Relaxed structures: amorphous SiO2/HfO2 with an oxide layer of 75% Th and 25% Zr

Each slab has the added oxide between SiO2 below and HfO2 above. Learned potentials melted, quenched and relaxed it. DFT then relaxed only its middle, for up to 12 steps.

A slab (Hf24O112Si24Th6Zr2), relaxed in r2SCAN:
168
Lattice="10.5 0 0 0 10.5 0 0 0 30" pbc="T T F"
O 7.487 4.775 5.404
O 4.785 4.361 5.514
O 6.222 2.207 5.677
O 9.976 4.324 5.838
O 2.153 3.563 5.874
O 9.567 6.902 5.87
Si 6.265 3.812 5.963
O 1.538 8.068 6.09
O 0.274 1.742 6.163
Si 8.825 5.439 6.167
O 6.051 10.086 6.237
O 8.296 1.01 6.33
O 9.984 9.557 6.259
Si 0.625 3.317 6.408
Si 3.409 4.463 6.397
O 2.889 5.972 6.418
O 4.306 8.141 6.494
Si 10.488 8.053 6.608
Si 6.728 1.001 6.66
Si 9.77 0.587 6.751
Si 2.859 7.511 6.858
Si 5.507 8.925 7.24
O 6.395 3.799 7.583
O 8.242 5.737 7.654
O 6.797 7.999 7.678
O 3.838 4.085 7.931
O 0.604 3.731 7.962
O 6.477 1.127 8.288
O 0.049 7.833 8.259
O 9.853 0.628 8.358
O 2.609 7.785 8.442
Si 7.15 6.618 8.471
Si 5.287 4.387 8.593
O 4.895 9.647 8.558
O 5.663 5.964 8.659
Si 1.305 8.161 9.254
Si 5.625 0.307 9.411
Si 0.289 3.916 9.504
O 1.188 9.731 9.53
Si 10.265 10.44 9.76
O 7.67 6.829 9.988
O 4.563 1.283 10.14
O 9.444 3.152 10.117
O 5.307 3.808 10.082
O 0.287 5.388 10.145
O 9.058 9.517 10.304
O 1.327 3.063 10.45
O 6.568 10.159 10.539
O 1.49 7.449 10.666
O 0.044 0.876 11.031
Si 4.881 2.577 11.07
Si 0.025 2.436 11.228
Si 1.071 6.085 11.389
Si 7.868 9.751 11.392
Si 7.111 6.923 11.528
O 5.52 6.902 11.689
O 6.166 2.36 11.992
O 3.622 2.969 11.992
O 2.379 5.3 12.004
O 7.673 8.34 12.162
O 8.181 0.401 12.496
O 7.825 5.79 12.456
O 10.089 2.996 12.636
Th 7.862 3.5 12.686
O 0.159 6.492 12.683
Si 3.028 4.1 12.979
O 2.081 8.348 13.107
Th 4.157 7.322 13.428
O 4.781 9.432 13.7
O 10.414 0.538 13.825
Si 1.009 7.391 13.79
O 4.179 4.836 13.875
Si 8.81 0.535 14.014
O 1.956 3.403 13.984
O 8.318 2.03 14.54
O 7.035 4.272 14.586
O 2.013 6.371 14.618
Zr 1.335 1.489 14.777
O 5.878 6.695 14.893
O 0.011 7.981 14.919
O 3.24 0.836 15.043
Th 8.176 6.604 14.975
O 8.236 9.908 15.004
Si 4.214 10.01 15.071
O 9.538 4.813 15.499
O 3.268 8.803 15.719
Zr 5.285 4.802 15.823
Th 1.707 4.747 16.131
O 5.393 10.446 16.1
O 0.804 0.052 16.24
Hf 8.171 3.412 16.212
O 0.775 2.6 16.348
O 3.657 3.51 16.254
Hf 1.441 8.643 16.472
O 6.166 3.014 16.768
O 7.258 5.327 16.822
O 8.118 7.731 16.932
O 3.927 5.963 16.968
Th 7.551 10.042 17.121
O 8.874 1.802 17.249
O 0.981 6.78 17.266
Th 4.364 1.73 17.459
Hf 0.276 1.192 17.916
O 1.825 9.421 18.263
O 9.489 10.098 18.423
O 2.23 1.766 18.534
O 9.28 4.893 18.542
Hf 7.691 6.414 18.542
O 5.864 0.261 18.587
O 2.071 4.698 18.571
O 5.788 5.627 18.957
Hf 3.812 6.244 18.96
Hf 0.47 6.118 19.123
O 7.149 8.319 19.204
O 4.315 8.119 19.445
O 4.288 2.861 19.484
O 9.458 7.31 19.594
O 0.151 2.432 19.66
O 7.357 2.761 19.821
O 2.023 7.129 19.875
Hf 2.189 3.282 19.962
Hf 2.388 9.097 20.117
Hf 5.728 9.497 20.096
Hf 9.084 3.636 20.17
Hf 5.839 3.98 20.202
Hf 9.167 9.198 20.177
O 3.902 5.035 20.648
O 0.506 4.794 20.673
O 7.617 5.181 20.659
O 0.53 9.945 20.656
O 3.915 10.341 20.681
O 7.559 10.282 20.74
O 2.252 3.764 22.301
O 5.754 3.761 22.299
O 9.249 3.763 22.298
O 2.256 9.014 22.305
O 5.75 9.012 22.299
O 9.251 9.011 22.302
O 2.252 1.041 22.497
O 5.75 1.04 22.498
O 9.251 1.038 22.496
O 2.253 6.292 22.496
O 5.752 6.289 22.493
O 9.252 6.291 22.496
Hf 0.501 5.179 22.783
Hf 4.002 5.177 22.782
Hf 7.501 5.177 22.782
Hf 0.501 10.428 22.786
Hf 4.001 10.427 22.787
Hf 7.5 10.427 22.784
Hf 2.252 2.514 23.886
Hf 5.751 2.514 23.886
Hf 9.25 2.515 23.883
Hf 2.254 7.763 23.888
Hf 5.752 7.764 23.884
Hf 9.252 7.764 23.887
O 0.501 1.369 24.311
O 4 1.368 24.312
O 7.502 1.369 24.308
O 0.499 3.811 24.257
O 4.003 3.809 24.258
O 7.502 3.811 24.26
O 0.503 6.618 24.31
O 4.003 6.616 24.308
O 7.502 6.618 24.308
O 0.501 9.06 24.261
O 4.005 9.059 24.264
O 7.499 9.06 24.258

A slab (Hf24O112Si24Th6Zr2), relaxed in r2SCAN:
168
Lattice="10.5 0 0 0 10.5 0 0 0 30" pbc="T T F"
O 8.751 1.072 5.452
O 0.899 1.515 5.569
O 9.747 3.645 5.659
O 7.981 8.925 5.729
O 6.188 0.344 5.929
O 9.071 6.394 5.936
O 3.649 1.097 5.984
Si 9.928 2.061 6.039
Si 7.746 10.481 6.169
O 7.373 4.471 6.308
Si 8.949 4.845 6.441
Si 2.13 1.106 6.567
Si 8.864 7.868 6.611
O 10.311 8.581 6.69
Si 5.07 1.144 6.782
O 5.533 2.681 6.948
O 1.906 10.106 7.144
Si 6.373 3.944 7.459
O 9.815 1.931 7.668
O 2.064 2.247 7.7
O 8.029 0.079 7.775
O 5.334 5.141 7.8
Si 0.784 9.171 7.827
O 9.45 4.824 7.998
O 8.181 7.773 8.096
O 4.922 0.519 8.282
O 1.421 7.861 8.512
Si 9.256 0.728 8.607
O 7.304 3.575 8.752
O 10.433 10.126 8.839
O 3.167 4.187 8.949
O 5.83 8.048 8.867
Si 4.35 5.271 9.068
O 3.718 6.763 9.148
Si 2.384 2.801 9.164
Si 8.426 4.648 9.28
Si 7.264 7.518 9.348
O 7.568 5.961 9.708
Si 4.348 0.487 9.767
Si 4.522 8.007 9.839
O 3.796 9.464 9.921
O 8.884 1.32 10.036
O 3.229 1.644 9.95
O 1.103 3.106 10.092
O 0.9 5.718 10.054
Si 1.091 7.316 10.056
O 5.062 4.886 10.477
O 9.3 4.236 10.586
O 7.659 8.399 10.641
O 10.23 7.948 10.717
O 5.559 0.766 10.803
Si 0.413 4.374 10.815
O 2.248 7.668 11.134
O 5.119 7.592 11.258
Si 8.963 1.141 11.636
Si 8.972 8.502 11.577
Si 4.886 4.526 12.032
O 9.029 10.063 11.969
Si 6.015 1.571 12.125
O 7.614 1.918 12.159
O 5.229 2.961 12.226
O 1.619 9.988 12.242
O 0.767 4.436 12.411
O 10.137 1.799 12.49
Si 2.261 8.542 12.499
O 3.378 4.689 12.659
O 8.632 7.704 12.946
O 5.789 5.436 13.015
O 3.729 8.581 13.22
Th 5.893 7.715 13.263
O 5.795 0.586 13.362
O 2.298 2.406 13.391
Si 2.051 3.997 13.356
Zr 1.093 0.803 13.654
O 1.465 7.747 13.712
Th 8.601 3.376 14.518
O 6.511 3.515 14.775
O 6.528 9.174 14.835
O 10.395 9.932 14.757
Si 6.408 0.295 14.872
O 2.012 4.514 14.906
Th 9.95 7.547 14.921
O 2.61 10.267 14.877
O 9.315 5.466 14.988
O 7.858 1.011 15.134
O 0.035 2.182 15.128
O 4.51 6.874 15.117
Hf 3.007 8.239 15.236
Th 4.703 4.514 15.377
O 5.279 0.862 15.867
O 1.387 7.641 16.334
Th 9.654 0.439 16.538
Hf 3.421 0.667 16.508
O 3.428 2.874 16.697
O 8.945 8.697 16.744
O 1.468 1.182 16.903
O 8.901 3.217 16.874
Th 1.186 3.332 16.922
O 3.535 9.068 17.072
O 5.519 4.35 17.306
Hf 1.628 8.106 18.301
O 3.997 0.994 18.418
O 6.834 1.556 18.417
O 3.338 6.728 18.393
O 6.551 9.341 18.425
Hf 5.018 2.851 18.528
O 6.727 6.857 18.533
O 10.099 1.87 18.591
O 10.268 7.139 18.551
Zr 8.32 8.176 18.596
O 0.477 9.746 18.611
Hf 8.287 2.91 18.777
Hf 4.891 8.191 18.913
O 1.244 4.724 19.042
O 3.686 3.777 19.599
O 6.506 3.787 19.642
O 8.806 4.642 19.632
O 2.963 9.007 19.554
O 8.613 9.72 19.881
Hf 6.754 0.245 20.001
Hf 10.296 0.516 20.047
Hf 3.113 5.562 19.986
Hf 10.36 5.821 20.027
Hf 6.919 5.631 20.103
Hf 3.444 0.318 20.19
O 5.158 9.497 20.445
O 5.001 6.646 20.459
O 1.627 1.262 20.562
O 5.131 1.573 20.582
O 8.512 1.672 20.559
O 1.571 6.869 20.578
O 8.524 6.959 20.551
O 3.324 0.399 22.218
O 6.828 0.397 22.219
O 10.323 0.404 22.22
O 3.322 5.647 22.223
O 6.824 5.648 22.221
O 10.33 5.654 22.226
O 3.325 2.925 22.415
O 6.827 2.924 22.414
O 10.326 2.932 22.412
O 3.325 8.174 22.417
O 6.827 8.174 22.415
O 10.327 8.18 22.414
Hf 1.573 1.813 22.701
Hf 5.075 1.811 22.702
Hf 8.577 1.812 22.704
Hf 1.575 7.061 22.709
Hf 5.075 7.06 22.706
Hf 8.578 7.063 22.705
Hf 3.325 4.396 23.806
Hf 6.826 4.396 23.804
Hf 10.326 4.397 23.806
Hf 3.326 9.647 23.803
Hf 6.827 9.647 23.804
Hf 10.327 9.65 23.805
O 1.574 0.442 24.173
O 5.075 0.44 24.175
O 8.574 0.44 24.179
O 1.574 3.248 24.23
O 5.076 3.248 24.229
O 8.578 3.248 24.232
O 1.576 5.691 24.185
O 5.074 5.689 24.178
O 8.573 5.69 24.176
O 1.576 8.501 24.233
O 5.076 8.499 24.229
O 8.577 8.499 24.232

A slab (Hf24O112Si24Th6Zr2), relaxed in r2SCAN:
168
Lattice="10.5 0 0 0 10.5 0 0 0 30" pbc="T T F"
O 8.5 3.417 5.01
O 6.526 1.433 5.528
Si 7.221 2.867 5.929
O 3.839 0.305 6.098
O 5.876 3.805 6.142
Si 9.366 3.855 6.399
Si 5.399 0.698 6.494
O 0.466 3.497 6.619
O 9.153 5.465 6.552
O 6.089 9.77 6.762
O 1.533 9.385 6.949
Si 2.679 0.043 7.246
O 3.312 3.668 7.242
O 8.234 2.994 7.282
O 7.688 7.738 7.34
O 1.906 1.447 7.478
Si 1.785 3.06 7.544
Si 4.943 3.433 7.453
O 5.182 1.82 7.685
Si 8.811 6.591 7.673
O 10.291 7.312 7.865
Si 6.584 8.789 7.929
Si 1.046 8.331 8.128
O 5.672 4.279 8.633
O 2.461 7.602 8.571
O 5.242 8.067 8.552
O 3.459 9.999 8.592
O 8.081 5.749 8.87
O 1.367 3.552 9.041
O 7.314 9.8 8.978
Si 3.756 8.474 9.123
O 0.505 9.265 9.342
Si 6.828 4.954 9.558
O 5.864 5.966 10.388
Si 1.425 3.883 10.628
O 7.645 4.049 10.642
Si 7.428 9.568 10.622
O 3.758 8.372 10.687
Si 0.021 9.365 10.868
O 1.125 5.452 11.041
O 8.978 9.843 10.995
O 7.184 8.037 11.083
O 0.369 2.797 11.22
O 2.866 3.553 11.346
O 0.901 0.068 11.503
O 6.343 10.444 11.458
O 0.239 7.917 11.618
Si 6.356 6.79 11.68
Si 0.558 1.513 12.197
O 4.44 1.625 12.221
Si 1.103 6.651 12.175
Si 7.732 4.253 12.264
Si 3.842 8.134 12.266
Si 5.252 0.256 12.632
Si 3.229 2.619 12.627
O 7.2 5.771 12.58
O 5.126 7.232 12.62
O 2.539 7.262 12.667
O 6.891 3.003 12.804
O 4.128 9.603 12.855
O 9.759 1.301 13.083
O 1.891 1.844 13.081
O 9.148 4.356 13.05
O 0.59 5.976 13.576
O 3.773 3.429 13.953
O 5.907 0.625 14.066
Si 9.791 5.178 14.292
Zr 5.754 2.778 14.381
Zr 9.55 0.061 14.623
O 8.094 9.357 14.661
O 6.529 4.385 15.005
O 0.062 4.083 15.246
O 9.004 6.213 15.226
O 0.361 9.132 15.317
O 3.015 9.518 15.537
Th 2.317 4.936 15.64
O 1.037 1.016 15.89
O 8.729 1.221 15.962
Si 1.58 9.996 16.027
O 5.788 8.04 16.066
O 4.12 5.956 16.192
Th 6.669 10.113 16.213
O 6.108 2.012 16.3
Th 6.547 5.989 16.451
O 1.568 6.788 16.537
Th 10.239 2.516 17.089
Th 10.021 7.613 17.114
Th 3.666 8.033 17.163
O 1.532 4.018 17.465
O 8.499 9.355 17.565
O 1.498 9.482 17.585
Si 6.512 2.819 17.665
O 8.07 3.413 17.671
O 5.497 4.102 17.707
O 4.939 9.93 17.667
O 8.357 6.169 17.827
O 5.863 6.711 18.849
O 6.388 1.707 18.871
O 10.32 0.862 19.059
O 10.479 6.107 19.167
O 3.139 6.157 19.161
O 10.247 3.534 19.292
O 3.15 0.84 19.366
Hf 8.645 4.889 19.379
O 10.299 8.706 19.359
O 3.266 8.808 19.416
O 3.273 3.616 19.456
Hf 1.574 4.795 19.561
Hf 4.875 4.941 19.59
O 6.752 9.279 19.599
Hf 8.656 9.97 19.559
Hf 1.523 10.121 19.635
Hf 4.893 10.216 19.662
O 6.795 4.227 19.854
O 8.376 1.131 20.747
O 8.362 6.419 20.706
Hf 6.573 7.537 20.72
Hf 3.235 2.218 20.894
Hf 10.198 2.19 20.871
Hf 6.733 2.459 20.881
Hf 3.203 7.404 20.911
Hf 10.258 7.375 20.9
O 1.393 1.047 21.12
O 5.083 1.15 21.066
O 1.509 6.248 21.143
O 4.947 6.309 21.167
O 1.439 3.579 21.267
O 4.92 3.615 21.337
O 8.634 3.599 21.331
O 1.48 8.821 21.287
O 4.926 8.848 21.305
O 8.641 8.858 21.301
O 3.236 2.44 22.984
O 6.733 2.443 22.986
O 10.239 2.447 22.982
O 3.238 7.691 22.975
O 6.737 7.695 22.979
O 10.237 7.697 22.983
O 3.237 4.965 23.171
O 6.739 4.97 23.174
O 10.236 4.974 23.18
O 3.239 10.218 23.177
O 6.739 10.223 23.172
O 10.239 10.223 23.169
Hf 1.484 3.855 23.466
Hf 4.987 3.851 23.465
Hf 8.488 3.857 23.467
Hf 1.488 9.105 23.461
Hf 4.989 9.105 23.461
Hf 8.489 9.106 23.462
Hf 3.238 1.189 24.568
Hf 6.739 1.188 24.567
Hf 10.239 1.19 24.564
Hf 3.239 6.439 24.558
Hf 6.739 6.441 24.562
Hf 10.238 6.444 24.568
O 1.484 2.482 24.94
O 4.984 2.484 24.944
O 8.49 2.482 24.937
O 1.49 7.734 24.934
O 4.987 7.733 24.933
O 8.487 7.736 24.935
O 1.487 0.04 24.99
O 4.991 0.042 24.989
O 8.489 0.041 24.99
O 1.49 5.293 24.991
O 4.988 5.292 24.985
O 8.486 5.294 24.996

A slab (Hf24O112Si24Th6Zr2), relaxed in r2SCAN:
168
Lattice="10.5 0 0 0 10.5 0 0 0 30" pbc="T T F"
O 1.021 2.878 5.477
O 8.848 3.365 5.457
O 9.662 0.844 5.607
O 3.728 3.622 5.642
O 8.934 8.699 5.604
O 1.872 5.429 5.664
O 8.555 5.945 5.686
O 5.6 1.878 5.945
O 6.349 4.383 5.939
Si 10.038 2.383 5.997
Si 2.183 3.877 6.072
Si 7.954 4.515 6.203
O 3.03 7.819 6.291
Si 8.817 10.15 6.339
Si 5.149 3.364 6.39
Si 9.135 7.288 6.406
O 4.617 9.996 6.459
O 7.244 10.468 6.456
Si 1.817 6.752 6.619
O 0.26 7.228 6.583
Si 5.798 0.552 6.835
Si 4.233 8.568 7.126
O 5.679 7.827 7.321
O 10.024 2.492 7.625
O 2.139 3.711 7.693
O 8.171 4.303 7.818
O 8.223 7.359 7.765
O 9.385 9.998 7.84
O 4.959 3.397 8.018
O 2.187 6.271 8.13
O 5.723 0.973 8.418
Si 6.803 7.678 8.49
Si 9.48 3.697 8.566
O 3.749 8.803 8.64
O 1.15 9.013 8.638
O 0.044 4.913 8.669
Si 1.66 4.864 8.726
Si 5.027 2.243 9.124
Si 10.202 9.527 9.121
O 6.175 6.488 9.447
O 3.506 2.024 9.646
O 7.058 8.886 9.588
Si 2.464 8.807 9.66
O 10.431 0.436 9.908
O 9.415 2.959 10.025
O 2.324 4.466 10.126
O 9.504 8.432 10.088
O 5.96 2.803 10.324
Si 10.321 1.798 10.75
Si 2.715 2.99 10.701
O 1.79 7.739 10.725
O 3.202 9.746 10.813
Si 8.073 8.56 10.866
O 1.321 2.304 11.121
Si 5.996 6.636 11.065
O 4.837 7.689 11.522
O 7.45 7.219 11.552
Si 5.447 3.513 11.676
O 5.684 5.159 11.712
O 3.836 3.262 11.839
O 8.302 9.637 12.046
O 9.593 1.362 12.138
Si 3.982 8.996 12.06
Si 1.302 8.114 12.271
O 0.467 9.536 12.37
Si 9.61 10.314 12.786
O 0.468 6.969 12.939
O 4.835 10.048 12.894
O 6.091 2.9 12.996
O 2.758 8.435 13.053
O 9.605 4.024 13.525
O 2.742 4.949 13.737
Th 8.219 2.558 14.184
O 9.411 0.171 14.328
Th 0.705 5.276 14.417
Zr 5.087 0.775 14.505
Th 4.638 4.675 14.552
O 3.899 2.337 14.956
O 6.857 0.976 15.139
O 5.302 6.732 15.271
O 6.603 3.811 15.447
O 0.454 8.681 15.874
O 1.887 6.625 16.002
Th 2.848 8.605 15.965
O 4.556 10.122 16.005
O 9.397 2.43 16.075
O 9.948 5.6 16.321
O 1.774 0.603 16.383
O 1.291 3.539 16.481
Th 10.043 0.08 16.634
Hf 2.809 2.289 16.721
Si 5.768 7.066 16.803
O 4.147 4.269 16.873
O 6.541 8.482 16.939
Hf 6 3.479 17.319
Hf 9.954 3.805 17.404
Hf 0.364 7.129 17.366
O 6.545 5.79 17.535
O 4.303 7.208 17.553
O 4.928 1.767 17.667
O 7.968 0.686 17.879
Zr 6.155 10.246 17.872
O 1.966 8.584 18.011
O 7.89 3.555 18.103
O 9.617 8.672 18.066
O 2.575 2.22 18.747
O 9.403 5.544 18.746
O 1.494 5.89 18.712
O 10.152 2.215 18.782
O 4.523 9.569 19.089
Th 3.758 5.603 19.157
O 5.534 3.997 19.294
Hf 7.416 5.399 19.464
O 7.112 9.155 19.497
Hf 8.107 1.961 19.599
O 6.224 1.319 19.804
O 0.602 10.446 19.833
Hf 4.393 2.128 19.925
Hf 2.201 9.169 19.855
O 5.845 6.621 19.973
Hf 9.323 9.033 20.007
Hf 1.166 2.032 20.198
Hf 0.109 5.804 20.308
O 0.625 7.832 20.266
Hf 5.512 8.512 20.408
O 0.681 3.917 20.507
O 3.031 0.568 20.647
O 3.334 3.711 20.645
O 8.127 3.841 20.602
O 8.578 7.097 20.575
O 3.385 7.554 20.57
O 8.664 0.366 20.661
O 9.816 2.093 22.235
O 9.817 5.588 22.238
O 9.817 9.093 22.236
O 4.569 2.096 22.254
O 4.567 5.594 22.253
O 4.57 9.09 22.253
O 2.041 2.092 22.441
O 7.288 2.089 22.438
O 2.043 5.588 22.444
O 7.288 5.59 22.432
O 2.044 9.093 22.443
O 7.289 9.089 22.429
Hf 3.158 0.342 22.736
Hf 8.405 0.339 22.715
Hf 3.159 3.84 22.74
Hf 8.406 3.84 22.716
Hf 3.16 7.341 22.737
Hf 8.407 7.339 22.716
Hf 0.565 2.089 23.825
Hf 5.824 2.088 23.836
Hf 0.569 5.587 23.826
Hf 5.824 5.589 23.833
Hf 0.568 9.09 23.824
Hf 5.826 9.087 23.831
O 4.529 0.342 24.208
O 6.972 0.334 24.25
O 9.773 0.345 24.19
O 4.53 3.844 24.213
O 6.972 3.84 24.249
O 9.774 3.839 24.191
O 4.529 7.341 24.213
O 6.973 7.339 24.247
O 9.775 7.34 24.191
O 1.714 0.34 24.257
O 1.716 3.837 24.261
O 1.715 7.34 24.253

A slab (Hf24O112Si24Th6Zr2), relaxed in r2SCAN:
168
Lattice="10.5 0 0 0 10.5 0 0 0 30" pbc="T T F"
O 0.058 4.29 5.315
O 0.013 8.662 5.307
O 9.067 2.102 5.423
O 8.322 10.027 5.386
O 1.52 6.485 5.557
O 8.272 7.332 5.58
O 2.578 8.879 5.646
O 6.614 1.457 5.704
O 2.605 4.09 5.68
O 8.034 4.657 5.777
Si 9.26 3.594 5.984
Si 1.286 8.006 6.035
Si 9.034 8.709 5.956
Si 8.101 0.973 6.059
Si 1.323 4.971 6.054
O 4.821 10.1 6.07
O 4.25 2.17 6.164
O 4.728 7.453 6.201
O 4.949 4.838 6.502
Si 3.943 8.838 6.497
Si 5.319 1.043 6.56
Si 3.852 3.66 6.592
Si 8.076 6.075 6.584
Si 5.199 6.271 7.207
O 6.773 6.34 7.468
O 9.481 3.463 7.601
O 1.049 8.034 7.648
O 9.126 8.83 7.581
O 8.233 0.871 7.682
O 1.112 4.947 7.682
O 9.29 6.03 7.665
O 3.565 8.89 8.076
O 5.707 0.946 8.15
O 3.523 3.583 8.152
Si 10.117 4.784 8.305
Si 10.39 8.672 8.583
O 4.507 6.543 8.654
Si 7.152 0.854 8.901
O 1.491 1.993 8.929
O 0.238 10.214 8.995
Si 2.612 3.21 9.417
O 7.44 2.386 9.461
Si 3.459 8.877 9.655
O 9.755 4.377 9.804
Si 1.211 0.647 9.869
O 2.428 4.799 9.915
O 10.192 7.82 9.916
Si 3.532 6.029 9.951
O 7.155 10.201 10.015
O 2.538 10.129 10.146
O 2.822 7.483 10.212
Si 8.499 3.323 10.277
O 4.822 9.096 10.494
O 3.398 2.504 10.645
O 7.569 4.422 11.023
Si 5.972 10.049 11.13
O 9.244 2.332 11.24
O 4.425 5.646 11.252
O 0.893 0.892 11.42
O 5.436 1.054 11.41
Si 9.93 7.863 11.537
O 8.867 6.644 11.729
Si 4.258 2.054 11.936
O 9.213 9.241 12.014
Si 8.003 5.392 12.248
O 0.824 7.917 12.36
O 6.412 9.299 12.487
O 4.963 3.378 12.626
Si 4.932 5.009 12.664
O 6.441 5.676 12.789
Th 1.99 9.846 12.775
O 3.509 1.271 13.12
Th 9.909 2.265 13.301
O 8.843 4.621 13.405
Hf 8.198 9.508 13.678
O 8.01 0.961 13.803
O 1.278 3.209 13.892
O 4.246 5.698 13.97
O 0.871 0.531 14.141
Th 5.558 7.712 14.126
O 7.727 7.323 14.16
O 3.6 8.945 14.281
O 6.828 3.737 15.121
Th 5.779 1.938 15.172
O 9.516 9.069 15.216
O 6.68 9.513 15.274
Th 2.092 2.146 15.532
O 3.981 3.496 15.589
Th 8.288 5.382 15.582
O 9.737 2.548 15.761
O 4.047 0.633 15.927
O 2.308 7.266 16.288
O 4.81 7.391 16.33
Zr 0.447 8.029 16.323
Hf 3.535 5.321 16.377
O 10.093 6.282 16.418
Zr 3.506 9.203 16.375
O 1.729 4.238 16.647
O 1.639 9.921 16.608
O 7.61 1.012 16.725
O 7.55 7.374 16.805
Hf 8.115 9.317 16.785
Si 8.764 2.192 16.985
O 8.108 3.618 17.495
O 5.426 5.255 17.47
O 5.406 2.322 17.695
O 9.994 9.043 17.847
Hf 5.981 7.274 18.05
O 4.66 9.382 18.124
O 9.645 1.454 18.176
O 1.764 1.93 18.165
O 3.019 5.207 18.435
Hf 0.844 0.044 18.519
O 7.104 9.314 18.489
Hf 6.01 0.569 18.58
Hf 1.447 3.815 18.592
Hf 6.33 3.812 18.695
O 7.324 5.962 19.071
O 2.3 9.482 19.248
O 7.3 1.896 19.334
O 10.05 3.975 19.483
O 4.71 7.265 19.754
Hf 9.178 2.042 20.116
Hf 3.975 9.144 20.177
O 5.205 4.173 20.341
Hf 8.721 5.446 20.325
Hf 3.533 5.618 20.329
O 5.25 0.253 20.372
O 0.228 0.488 20.391
O 2.079 4.096 20.602
O 7.733 3.921 20.859
O 2.185 6.941 21.03
O 8.031 1.444 21.686
O 10.404 2.284 21.845
O 10.222 5.422 21.902
O 2.953 9.822 21.852
O 7.96 6.425 22.035
O 8.132 9.255 22.09
O 4.543 5.639 22.151
O 5.447 9.013 22.232
Hf 1.336 0.462 22.432
Hf 1.05 3.808 22.397
Hf 6.035 4.12 22.418
Hf 6.476 0.359 22.5
O 5.34 2.198 22.572
Hf 0.942 7.069 22.654
O 0.484 9.038 22.768
O 2.363 2.358 22.924
Hf 6.614 7.542 23.179
Hf 9.034 2.044 23.342
O 1.978 5.264 23.403
O 7.668 3.539 23.464
Hf 8.823 5.351 23.559
Hf 3.822 9.178 23.635
Hf 9.207 9.322 23.801
O 6.545 5.615 23.866
O 2.526 7.592 23.861
O 7.856 0.5 24.008
O 10.355 0.594 23.953
Hf 3.949 1.949 24.005
O 10.13 3.732 23.985
Hf 3.833 5.852 23.966
O 9.906 7.011 24.045
O 5.14 0.259 24.125
O 2.627 0.241 24.165
O 4.911 7.565 24.399
O 4.28 3.899 24.48
O 7.673 8.3 24.572
